Relaxed surfaces of WAs2 (C2/m)

Miller indices refer to the conventional cell with roughly a = 9.1 Å, b = 3.3 Å, c = 7.7 Å, beta = 119.5°. A slab's termination, or an adsorbate's site, needn't be the most stable one. Unless it was free, the lattice is the bulk crystal's, which may come from another functional.

A (20-1) slab (8 As and 4 W atoms), relaxed in RPBE:
12
Lattice="3.3728 0 0 1.6864 6.8412 0 0 0 22.0726" pbc="T T F"
As 3.373 0.961 7.289
As 1.686 4.133 7.5
W 3.373 5.998 8.396
W 1.686 1.922 9.21
As 3.373 3.83 9.804
As 1.686 6.8 10.178
As 1.686 1.677 11.895
As 3.373 4.647 12.269
W 1.686 6.556 12.863
W 3.373 2.48 13.676
As 1.686 4.345 14.573
As 1.686 0.676 14.784

A (20-1) slab with H added as an adsorbate (16 As, 1 H and 8 W atoms), relaxed in RPBE with the first 12 atoms held:
25
Lattice="6.7457 0 0 1.6864 6.8412 0 0 0 22.0726" pbc="T T F"
As 3.373 0.961 6.039
As 6.746 0.961 6.039
As 1.686 4.133 6.25
As 5.059 4.133 6.25
W 3.373 5.998 7.146
W 6.746 5.998 7.146
W 1.686 1.922 7.96
W 5.059 1.922 7.96
As 3.373 3.83 8.554
As 6.746 3.83 8.554
As 1.686 6.8 8.928
As 5.059 6.8 8.928
As 1.679 1.673 10.665
As 5.065 1.673 10.666
As 3.376 4.666 11.043
As 6.732 4.651 11.032
W 1.674 6.57 11.569
W 5.07 6.588 11.601
W 3.362 2.543 12.505
W 6.75 2.486 12.467
As 1.633 4.397 13.335
As 5.115 4.392 13.331
As 1.664 0.651 13.537
As 5.074 0.685 13.545
H 3.362 2.56 14.236

A (20-1) slab with H added as an adsorbate (16 As, 1 H and 8 W atoms), relaxed in RPBE with the first 12 atoms held:
25
Lattice="6.7457 0 0 1.6864 6.8412 0 0 0 22.0726" pbc="T T F"
As 3.373 0.961 6.039
As 6.746 0.961 6.039
As 1.686 4.133 6.25
As 5.059 4.133 6.25
W 3.373 5.998 7.146
W 6.746 5.998 7.146
W 1.686 1.922 7.96
W 5.059 1.922 7.96
As 3.373 3.83 8.554
As 6.746 3.83 8.554
As 1.686 6.8 8.928
As 5.059 6.8 8.928
As 1.688 1.662 10.65
As 5.058 1.652 10.636
As 3.407 4.625 10.974
As 6.702 4.629 10.98
W 5.05 6.544 11.619
W 1.695 6.525 11.651
W 3.391 2.487 12.424
W 6.727 2.479 12.418
As 5.064 4.29 13.348
As 1.685 4.368 13.287
As 1.684 0.688 13.545
As 5.056 0.662 13.502
H 1.683 4.602 14.806

A (20-1) slab with CO added as an adsorbate (16 As, 1 C, 1 O and 8 W atoms), relaxed in RPBE with the first 12 atoms held:
26
Lattice="6.7457 0 0 1.6864 6.8412 0 0 0 22.0726" pbc="T T F"
As 3.373 0.961 6.039
As 6.746 0.961 6.039
As 1.686 4.133 6.25
As 5.059 4.133 6.25
W 3.373 5.998 7.146
W 6.746 5.998 7.146
W 1.686 1.922 7.96
W 5.059 1.922 7.96
As 3.373 3.83 8.554
As 6.746 3.83 8.554
As 1.686 6.8 8.928
As 5.059 6.8 8.928
As 1.684 1.655 10.662
As 5.064 1.665 10.655
As 6.728 4.656 11.003
As 3.382 4.662 11.079
W 1.666 6.572 11.555
W 5.077 6.616 11.59
W 6.746 2.487 12.432
W 3.364 2.556 12.628
As 1.562 4.444 13.331
As 5.18 4.44 13.344
As 1.641 0.62 13.536
As 5.1 0.67 13.546
C 3.351 2.742 14.636
O 3.346 2.805 15.799
